Relaxed structures from a DFT study of Ga on Sn's site next to Sb on Sn's site in SnO2 (P42/mnm)

They can include metastable forms, forms that only their symmetry keeps from distorting, and reference structures, such as a clean host or a free molecule. Many lattices were held, and may come from another functional. Learned potentials proposed many of the starting structures, and made any amorphous part.

A supercell with the defect (1 Ga, 80 O, 1 Sb and 38 Sn atoms), relaxed in r2SCAN:
120
Lattice="9.5191 -4.7596 -6.4013 -4.7596 -9.5191 6.4013 -9.5191 4.7596 -6.4013" pbc="T T T"
O 0.895 -0.897 -11.18
Sb 0 0 -9.656
O 1.447 -3.311 -9.604
O -1.415 -1.412 -9.599
O -3.304 1.459 -9.601
O 0.9 -0.904 -8.08
O -3.829 -5.673 -8.005
O -0.931 -3.825 -8.008
O 3.837 -3.838 -8.001
Sn -2.389 -2.376 -8
Sn 2.382 -2.395 -8.012
O -3.833 -0.914 -8.007
O -5.697 0.942 -8.002
O -3.349 -8.107 -6.395
O -1.466 -6.23 -6.408
O 3.307 -6.213 -6.402
Sn -4.757 -4.761 -6.401
Sn -0.017 -4.767 -6.405
Sn 4.768 -4.758 -6.4
O -3.303 -3.3 -6.399
O 1.428 -3.287 -6.414
O 6.215 -3.299 -6.39
O -6.22 -1.447 -6.404
O -1.45 -1.448 -6.413
Sn -4.768 0.016 -6.405
Sn 0 0 -6.397
O -8.065 1.448 -6.39
O -3.277 1.445 -6.415
O -5.655 -8.623 -4.779
O -0.93 -8.608 -4.791
O 3.842 -8.593 -4.806
Sn -2.41 -7.176 -4.831
Sn -7.123 -7.15 -4.8
Sn 2.38 -7.14 -4.804
Sn 7.17 -7.103 -4.831
O -3.834 -5.688 -4.796
O 0.918 -5.686 -4.805
O 5.69 -5.671 -4.791
O -5.674 -3.826 -4.801
O -0.936 -3.84 -4.804
O 3.824 -3.831 -4.809
Sn -7.139 -2.38 -4.802
Sn -2.383 -2.375 -4.796
Sn 2.364 -2.379 -4.801
O -8.604 -0.934 -4.801
O -3.835 -0.919 -4.811
O 0.917 -0.921 -4.798
O -5.683 0.936 -4.799
Sn -7.155 2.39 -4.8
O -1.455 -10.978 -3.2
Sn 0.016 -9.535 -3.2
Sn 4.775 -9.507 -3.205
O -3.344 -8.108 -3.198
O 1.46 -8.069 -3.203
O 6.241 -8.032 -3.22
O -6.206 -6.209 -3.203
O -1.481 -6.247 -3.22
O 3.3 -6.21 -3.203
Sn -9.524 -4.763 -3.204
Sn -0.015 -4.772 -3.205
Sn -4.745 -4.746 -3.2
Sn 4.744 -4.744 -3.2
O -8.064 -3.307 -3.201
O -3.295 -3.29 -3.185
O 1.441 -3.308 -3.201
O -10.984 -1.47 -3.185
O -6.214 -1.453 -3.201
O -1.451 -1.451 -3.21
Sn -9.533 -0.014 -3.2
Sn -4.754 0.003 -3.204
Sn 0 0 -3.15
O -3.294 1.454 -3.203
O -5.66 -8.616 -1.679
Sn 2.416 -11.927 -1.594
O 0.938 -10.462 -1.6
O -0.926 -8.605 -1.606
O 3.851 -8.582 -1.605
Sn -7.141 -7.125 -1.61
Sn -2.37 -7.143 -1.598
Sn 2.38 -7.139 -1.602
O -8.596 -5.682 -1.599
O -3.828 -5.695 -1.606
O 0.909 -5.697 -1.604
O -10.449 -3.844 -1.601
O -5.682 -3.838 -1.599
O -0.931 -3.847 -1.603
Sn -11.937 -2.418 -1.585
Sn -7.139 -2.38 -1.601
Sn 2.344 -2.352 -1.594
Sn -2.342 -2.342 -1.585
O -8.596 -0.922 -1.598
O -3.83 -0.916 -1.601
O 0.907 -0.911 -1.548
O -1.482 -10.964 -0.013
O 3.306 -10.968 0.011
Sn 0.009 -9.535 -0.004
O -3.309 -8.072 -0.011
O 1.461 -8.072 -0.002
O -10.975 -6.22 0.011
O -6.187 -6.233 -0.013
O -1.456 -6.219 0.002
Sn -9.527 -4.761 0.001
Sn -4.742 -4.753 -0.004
Sn -0.002 -4.758 0.001
O -8.066 -3.306 -0.001
O -3.293 -3.29 -0.006
O -1.41 -1.412 0.006
Ga 0 0 -0.026
O 0.924 -10.455 1.603
O -5.676 -8.599 1.603
O -0.924 -8.601 1.59
Sn -7.123 -7.141 1.6
Sn -2.376 -7.144 1.605
O -8.583 -5.689 1.592
O -3.823 -5.679 1.597
O -0.925 -3.831 1.605
O -1.465 -10.973 3.198
O -3.308 -8.068 3.191
O -6.2 -6.212 3.2
O -5.666 -8.609 4.853
